Relaxed structures from a DFT study of pyrrole adsorbed on fluorinated monoclinic HfO2(-111), with 18.3 F per nm²

They can include metastable forms and reference structures, such as a clean host or a free molecule. Learned potentials proposed many of the starting structures, and made any amorphous part.

A slab (C4F48H5Hf36NO48), relaxed in r2SCAN+rVV10 with the first 48 atoms held:
142
Lattice="11.8704 0 0 -4.9449 11.0328 0 0 0 32" pbc="T T F"
F 9.338 1.95 5.002
F 3.736 5.632 5
F -1.868 9.308 5
F 0.893 5.012 5.549
F 6.496 1.331 5.55
F 7.156 8.689 5.55
F 2.478 2.905 5.79
F 8.741 6.584 5.793
F 3.136 10.257 5.793
F -0.059 2.375 5.91
F 6.208 6.051 5.912
F 0.603 9.726 5.913
F 7.902 3.656 6.112
F 2.297 7.333 6.113
F -3.308 11.009 6.113
F 10.588 0.273 6.436
F 4.982 3.952 6.436
F -0.624 7.63 6.437
O 4.238 0.622 6.831
Hf 9.644 2.478 6.787
O -1.368 4.301 6.831
Hf 4.039 6.155 6.787
O 4.898 7.978 6.832
Hf -1.566 9.832 6.787
Hf 6.326 0.195 7.047
Hf 0.721 3.875 7.045
Hf 6.986 7.552 7.046
Hf 3.796 2.488 7.232
Hf -1.809 6.166 7.234
Hf 4.457 9.844 7.234
F 8.348 0.873 7.5
F 2.743 4.551 7.499
F -2.862 8.229 7.502
Hf 0.484 0.349 7.714
Hf 6.749 4.027 7.713
Hf 1.143 7.705 7.713
F 1.806 2.053 7.871
O 5.873 2.157 7.941
F 8.072 5.729 7.873
O 0.267 5.835 7.941
F 2.467 9.407 7.875
O 6.533 9.512 7.942
O -0.677 2.062 8.205
O 5.588 5.74 8.205
O -0.017 9.419 8.206
O 8.494 3.226 8.455
O 2.889 6.904 8.455
O -2.716 10.583 8.455
O 3.811 2.91 9.184
O -1.793 6.586 9.175
O 4.475 10.275 9.165
O 6.598 0.207 9.481
O 1.007 3.886 9.506
O 7.265 7.558 9.483
O 0.211 0.254 9.816
O 6.474 3.929 9.819
O 0.876 7.601 9.817
Hf 5.498 1.978 10.112
Hf -0.115 5.658 10.112
Hf 6.168 9.325 10.086
O 4.864 7.777 10.246
O 4.213 0.418 10.28
Hf -0.284 2.321 10.31
O -1.398 4.099 10.268
Hf 5.976 5.993 10.295
Hf 0.365 9.666 10.284
O 9.643 1.686 10.55
Hf 8.532 3.47 10.514
O 4.024 5.359 10.54
Hf 2.933 7.15 10.496
O -1.584 9.041 10.508
Hf -2.685 10.823 10.507
Hf 8.35 0.131 10.703
Hf 2.758 3.785 10.743
Hf -2.848 7.484 10.729
O 1.764 1.844 10.999
O 8.033 5.527 10.979
O 2.417 9.208 10.977
O 7.253 1.904 11.332
O -3.971 9.258 11.337
O 1.642 5.579 11.369
O 5.082 10.201 11.625
O 4.428 2.84 11.693
O -1.15 6.562 11.659
O 6.016 6.295 12.331
O 0.372 9.848 12.343
O -0.222 2.634 12.359
O 2.629 0.009 12.583
O 8.888 3.713 12.617
O 3.275 7.397 12.598
O 3.028 10.969 12.837
F 0.132 0.084 12.905
O 2.382 3.592 12.906
F 6.421 3.769 12.899
O -3.249 7.309 12.861
Hf 1.489 1.74 13.099
Hf 7.743 5.451 13.062
Hf 2.137 9.118 13.07
F 0.82 7.374 13.156
F 5.554 1.167 13.311
F 6.141 8.597 13.313
F -0.121 5.006 13.435
Hf 2.014 5.585 13.604
Hf 5.081 10.643 13.562
Hf 7.581 1.917 13.718
Hf 4.494 3.287 13.67
Hf -1.224 6.992 13.663
Hf -3.705 9.303 13.723
O 4.055 5.179 13.809
O 9.672 1.497 13.882
Hf 4.867 7.013 14.044
O -1.65 8.894 13.957
Hf -0.749 10.668 14.001
Hf -1.39 3.344 14.065
F 3.322 1.718 14.296
F -2.421 5.479 14.377
F 3.898 9.162 14.364
F 0.37 2.175 14.709
F 6.586 5.808 14.675
F 1.027 9.576 14.684
F 5.984 2.798 14.939
F 8.412 3.33 14.945
F 2.766 7.014 14.903
F -3.011 10.852 14.853
F 6.391 10.252 15.01
F 7.507 0.738 15.221
F 1.637 4.654 15.209
F 8.005 8.16 15.229
F -0.279 6.806 15.319
F 5.199 7.527 15.831
F 4.388 0.026 15.863
F -1.085 3.819 15.863
H 2.723 2.94 16.472
H 3.622 5.488 16.595
C 3.718 3.295 16.686
C 4.182 4.6 16.834
H 4.623 1.466 17.225
N 4.649 2.473 17.274
C 5.44 4.539 17.465
C 5.7 3.207 17.718
H 6.083 5.371 17.7
H 6.567 2.73 18.145

A slab (C4F48H5Hf36NO48), relaxed in r2SCAN+rVV10 with the first 48 atoms held:
142
Lattice="11.8704 0 0 -4.9449 11.0328 0 0 0 32" pbc="T T F"
F 9.338 1.95 5.002
F 3.736 5.632 5
F -1.868 9.308 5
F 0.893 5.012 5.549
F 6.496 1.331 5.55
F 7.156 8.689 5.55
F 2.478 2.905 5.79
F 8.741 6.584 5.793
F 3.136 10.257 5.793
F -0.059 2.375 5.91
F 6.208 6.051 5.912
F 0.603 9.726 5.913
F 7.902 3.656 6.112
F 2.297 7.333 6.113
F -3.308 11.009 6.113
F 10.588 0.273 6.436
F 4.982 3.952 6.436
F -0.624 7.63 6.437
O 4.238 0.622 6.831
Hf 9.644 2.478 6.787
O -1.368 4.301 6.831
Hf 4.039 6.155 6.787
O 4.898 7.978 6.832
Hf -1.566 9.832 6.787
Hf 6.326 0.195 7.047
Hf 0.721 3.875 7.045
Hf 6.986 7.552 7.046
Hf 3.796 2.488 7.232
Hf -1.809 6.166 7.234
Hf 4.457 9.844 7.234
F 8.348 0.873 7.5
F 2.743 4.551 7.499
F -2.862 8.229 7.502
Hf 0.484 0.349 7.714
Hf 6.749 4.027 7.713
Hf 1.143 7.705 7.713
F 1.806 2.053 7.871
O 5.873 2.157 7.941
F 8.072 5.729 7.873
O 0.267 5.835 7.941
F 2.467 9.407 7.875
O 6.533 9.512 7.942
O -0.677 2.062 8.205
O 5.588 5.74 8.205
O -0.017 9.419 8.206
O 8.494 3.226 8.455
O 2.889 6.904 8.455
O -2.716 10.583 8.455
O 3.812 2.907 9.174
O -1.791 6.597 9.165
O 4.471 10.266 9.187
O 6.613 0.208 9.509
O 0.999 3.88 9.481
O 7.257 7.563 9.482
O 0.208 0.252 9.819
O 6.481 3.923 9.817
O 0.871 7.609 9.816
Hf 5.49 1.981 10.111
Hf -0.097 5.648 10.085
Hf 6.157 9.334 10.116
O -1.402 4.099 10.245
O 4.207 0.422 10.269
Hf -0.289 2.315 10.294
Hf 5.97 5.988 10.281
O 4.872 7.773 10.28
Hf 0.377 9.677 10.312
O 9.628 1.682 10.541
Hf 8.538 3.472 10.495
O 4.02 5.364 10.506
Hf 2.92 7.146 10.506
Hf -2.678 10.826 10.514
O -1.567 9.041 10.55
Hf 8.364 0.106 10.748
Hf 2.757 3.807 10.728
Hf -2.861 7.487 10.702
O 1.767 1.85 10.979
O 8.022 5.531 10.976
O 2.425 9.198 11.002
O 1.633 5.58 11.336
O -3.957 9.26 11.333
O 7.247 1.9 11.371
O -1.185 6.522 11.623
O 4.455 2.887 11.657
O 5.086 10.194 11.698
O -0.25 2.619 12.33
O 5.977 6.169 12.34
O 0.44 9.99 12.361
O 2.621 0.037 12.618
O 8.879 3.719 12.596
O 3.288 7.359 12.581
O -3.238 7.292 12.835
F 0.154 0.092 12.903
O 2.355 3.632 12.859
F 0.788 7.44 12.901
O 3.041 10.946 12.916
Hf 1.476 1.774 13.062
Hf 7.743 5.44 13.068
Hf 2.148 9.092 13.102
F 6.424 3.698 13.162
F -0.125 4.921 13.312
F 6.22 8.522 13.314
F 5.48 1.332 13.434
Hf 7.62 1.911 13.6
Hf -1.187 6.968 13.56
Hf 4.378 3.316 13.664
Hf 1.899 5.628 13.718
Hf -3.627 9.274 13.718
Hf 5.154 10.644 13.681
O 9.66 1.504 13.809
O -1.538 8.855 13.879
Hf -1.398 3.338 14.044
O 3.951 5.219 13.956
Hf 4.858 6.988 13.994
Hf -0.73 10.703 14.065
F 3.989 9.063 14.29
F 3.181 1.802 14.378
F -2.368 5.485 14.362
F 0.319 2.131 14.676
F 6.636 5.904 14.682
F 1.031 9.536 14.711
F 2.577 7.187 14.844
F 8.374 3.341 14.901
F 6.648 10.154 14.944
F -2.797 10.686 14.947
F 0.118 6.577 15.01
F 7.226 1 15.212
F 1.737 4.487 15.226
F 8.173 8.093 15.221
F 5.311 3.138 15.325
F -1.065 3.85 15.832
F 4.518 0.143 15.865
F 5.032 7.358 15.864
H 3.343 10.348 16.41
H 9.253 1.833 16.593
C 4.348 10.668 16.635
C 9.784 0.926 16.828
H 5.193 8.806 17.167
N 5.242 9.811 17.235
C 11.021 0.821 17.489
C 6.296 10.509 17.721
H -0.192 1.632 17.759
H 7.14 10.003 18.16

A slab (C4F48H5Hf36NO48), relaxed in r2SCAN+rVV10 with the first 48 atoms held:
142
Lattice="11.8704 0 0 -4.9449 11.0328 0 0 0 32" pbc="T T F"
F 9.338 1.95 5.002
F 3.736 5.632 5
F -1.868 9.308 5
F 0.893 5.012 5.549
F 6.496 1.331 5.55
F 7.156 8.689 5.55
F 2.478 2.905 5.79
F 8.741 6.584 5.793
F 3.136 10.257 5.793
F -0.059 2.375 5.91
F 6.208 6.051 5.912
F 0.603 9.726 5.913
F 7.902 3.656 6.112
F 2.297 7.333 6.113
F -3.308 11.009 6.113
F 10.588 0.273 6.436
F 4.982 3.952 6.436
F -0.624 7.63 6.437
O 4.238 0.622 6.831
Hf 9.644 2.478 6.787
O -1.368 4.301 6.831
Hf 4.039 6.155 6.787
O 4.898 7.978 6.832
Hf -1.566 9.832 6.787
Hf 6.326 0.195 7.047
Hf 0.721 3.875 7.045
Hf 6.986 7.552 7.046
Hf 3.796 2.488 7.232
Hf -1.809 6.166 7.234
Hf 4.457 9.844 7.234
F 8.348 0.873 7.5
F 2.743 4.551 7.499
F -2.862 8.229 7.502
Hf 0.484 0.349 7.714
Hf 6.749 4.027 7.713
Hf 1.143 7.705 7.713
F 1.806 2.053 7.871
O 5.873 2.157 7.941
F 8.072 5.729 7.873
O 0.267 5.835 7.941
F 2.467 9.407 7.875
O 6.533 9.512 7.942
O -0.677 2.062 8.205
O 5.588 5.74 8.205
O -0.017 9.419 8.206
O 8.494 3.226 8.455
O 2.889 6.904 8.455
O -2.716 10.583 8.455
O 3.811 2.913 9.185
O -1.791 6.585 9.171
O 4.473 10.276 9.166
O 6.595 0.213 9.482
O 1.007 3.882 9.501
O 7.261 7.554 9.471
O 0.211 0.253 9.815
O 6.475 3.929 9.818
O 0.873 7.6 9.816
Hf 5.493 1.981 10.113
Hf -0.099 5.649 10.094
Hf 6.162 9.326 10.085
O 4.866 7.776 10.246
O 4.208 0.42 10.28
Hf -0.287 2.314 10.302
O -1.394 4.098 10.27
Hf 5.974 5.99 10.293
Hf 0.366 9.669 10.289
O 9.636 1.688 10.539
Hf 8.531 3.472 10.512
O 4.028 5.362 10.54
Hf 2.929 7.151 10.507
O -1.581 9.036 10.52
Hf -2.685 10.819 10.507
Hf 8.346 0.134 10.706
Hf -2.865 7.486 10.709
Hf 2.755 3.798 10.751
O 1.768 1.84 10.995
O 8.031 5.529 10.982
O 2.413 9.214 10.972
O 7.25 1.909 11.338
O -3.973 9.253 11.323
O 1.648 5.577 11.359
O -1.169 6.549 11.634
O 5.087 10.209 11.628
O 4.424 2.85 11.697
O 6.022 6.284 12.336
O 0.383 9.891 12.345
O -0.248 2.57 12.353
O 8.901 3.721 12.615
O 3.315 7.438 12.59
O -2.32 11.024 12.601
O -3.233 7.312 12.849
O 3.032 10.976 12.839
F 0.154 0.054 12.927
O 2.357 3.598 12.896
F 6.421 3.773 12.905
F 0.833 7.408 12.95
Hf 1.49 1.741 13.083
Hf 7.755 5.452 13.073
Hf 2.15 9.126 13.071
F 5.536 1.18 13.319
F -0.127 4.921 13.318
F 6.155 8.593 13.318
Hf -1.17 6.973 13.58
Hf 5.096 10.637 13.568
Hf 7.557 1.915 13.729
Hf 4.471 3.301 13.667
Hf 1.923 5.587 13.694
Hf -3.685 9.276 13.737
O 4.001 5.187 13.833
O 9.647 1.481 13.924
Hf -1.397 3.314 14.047
Hf 4.857 7.001 14.018
O -1.605 8.844 13.979
Hf -0.746 10.656 14.012
F 3.302 1.731 14.306
F -2.37 5.513 14.376
F 3.901 9.18 14.38
F 0.359 2.134 14.699
F 6.588 5.798 14.675
F 1.012 9.51 14.684
F 5.957 2.817 14.942
F 8.397 3.357 14.931
F 2.72 7.043 14.891
F -2.932 10.769 14.901
F 0.112 6.603 15.04
F 6.413 10.242 15.018
F 7.451 0.74 15.228
F 1.68 4.503 15.223
F 8.011 8.129 15.236
F -1.062 3.842 15.829
F 5.169 7.504 15.815
F 4.465 0.071 15.851
H 2.773 2.871 16.566
H 3.602 5.454 16.639
C 3.753 3.265 16.78
C 4.187 4.582 16.881
H 4.726 1.472 17.301
N 4.723 2.479 17.347
C 5.466 4.567 17.476
C 5.77 3.248 17.744
H 6.092 5.421 17.676
H 6.661 2.801 18.153

A slab (C4F48H5Hf36NO48), relaxed in r2SCAN+rVV10 with the first 48 atoms held:
142
Lattice="11.8704 0 0 -4.9449 11.0328 0 0 0 32" pbc="T T F"
F 9.338 1.95 5.002
F 3.736 5.632 5
F -1.868 9.308 5
F 0.893 5.012 5.549
F 6.496 1.331 5.55
F 7.156 8.689 5.55
F 2.478 2.905 5.79
F 8.741 6.584 5.793
F 3.136 10.257 5.793
F -0.059 2.375 5.91
F 6.208 6.051 5.912
F 0.603 9.726 5.913
F 7.902 3.656 6.112
F 2.297 7.333 6.113
F -3.308 11.009 6.113
F 10.588 0.273 6.436
F 4.982 3.952 6.436
F -0.624 7.63 6.437
O 4.238 0.622 6.831
Hf 9.644 2.478 6.787
O -1.368 4.301 6.831
Hf 4.039 6.155 6.787
O 4.898 7.978 6.832
Hf -1.566 9.832 6.787
Hf 6.326 0.195 7.047
Hf 0.721 3.875 7.045
Hf 6.986 7.552 7.046
Hf 3.796 2.488 7.232
Hf -1.809 6.166 7.234
Hf 4.457 9.844 7.234
F 8.348 0.873 7.5
F 2.743 4.551 7.499
F -2.862 8.229 7.502
Hf 0.484 0.349 7.714
Hf 6.749 4.027 7.713
Hf 1.143 7.705 7.713
F 1.806 2.053 7.871
O 5.873 2.157 7.941
F 8.072 5.729 7.873
O 0.267 5.835 7.941
F 2.467 9.407 7.875
O 6.533 9.512 7.942
O -0.677 2.062 8.205
O 5.588 5.74 8.205
O -0.017 9.419 8.206
O 8.494 3.226 8.455
O 2.889 6.904 8.455
O -2.716 10.583 8.455
O 3.814 2.918 9.165
O -1.794 6.586 9.183
O 4.472 10.265 9.175
O 6.604 0.205 9.484
O 0.994 3.883 9.479
O 7.271 7.562 9.503
O 0.215 0.245 9.818
O 6.476 3.93 9.816
O 0.868 7.606 9.818
Hf 5.507 1.972 10.086
Hf -0.102 5.652 10.106
Hf 6.149 9.335 10.11
O 4.203 0.421 10.248
Hf -0.296 2.31 10.286
O -1.392 4.096 10.277
Hf 5.981 5.997 10.311
O 4.867 7.776 10.267
Hf 0.37 9.67 10.294
O 9.624 1.687 10.511
Hf 8.526 3.472 10.51
Hf 2.927 7.146 10.514
O -1.583 9.036 10.539
Hf -2.673 10.827 10.496
O 4.037 5.362 10.551
Hf 8.36 0.131 10.728
Hf 2.744 3.806 10.706
Hf -2.852 7.461 10.736
O 1.758 1.852 10.977
O 8.027 5.522 11.001
O 2.425 9.205 10.977
O 7.239 1.906 11.341
O 1.647 5.578 11.332
O -3.965 9.254 11.366
O 4.419 2.845 11.628
O -1.172 6.518 11.682
O 5.111 10.238 11.658
O -0.287 2.492 12.343
O 0.41 9.969 12.332
O 6.041 6.306 12.362
O 2.615 0.041 12.596
O 8.897 3.7 12.587
O 3.292 7.397 12.613
O 2.364 3.61 12.845
F 6.391 3.759 12.91
O -3.222 7.265 12.892
F 0.821 7.443 12.895
O 3.015 10.987 12.858
F 0.159 0.016 13.139
Hf 1.472 1.761 13.072
Hf 7.752 5.416 13.112
Hf 2.143 9.126 13.06
F 5.479 1.238 13.318
F -0.063 4.849 13.312
F 6.143 8.678 13.431
Hf 4.414 3.29 13.566
Hf -1.117 6.959 13.644
Hf -3.602 9.254 13.604
Hf 7.504 1.948 13.718
Hf 1.961 5.592 13.735
Hf 5.043 10.675 13.658
O -1.553 8.854 13.8
O 4.051 5.176 13.893
O 9.553 1.541 13.959
Hf -1.412 3.318 14.022
Hf -0.745 10.686 14.027
Hf 4.871 7.019 14.061
F -2.293 5.426 14.328
F 3.245 1.792 14.37
F 3.845 9.165 14.378
F 0.367 2.215 14.686
F 6.617 5.846 14.711
F 0.986 9.48 14.674
F 8.179 3.509 14.843
F 0.349 6.489 14.942
F 2.785 7.025 14.938
F -2.858 10.681 14.899
F 5.713 2.895 15.018
F 7.327 0.806 15.226
F 1.883 4.415 15.229
F 7.92 8.289 15.197
F 6.009 10.472 15.301
F 4.501 0.077 15.854
F -1.242 3.678 15.867
F 5.166 7.502 15.86
H -2.052 9.062 16.51
H -2.864 6.487 16.753
C -1.484 8.192 16.789
C -1.877 6.872 16.957
N -0.223 8.313 17.296
H 0.305 9.17 17.291
C -0.806 6.193 17.592
H -0.768 5.149 17.849
C 0.201 7.108 17.784
H 1.191 6.991 18.192
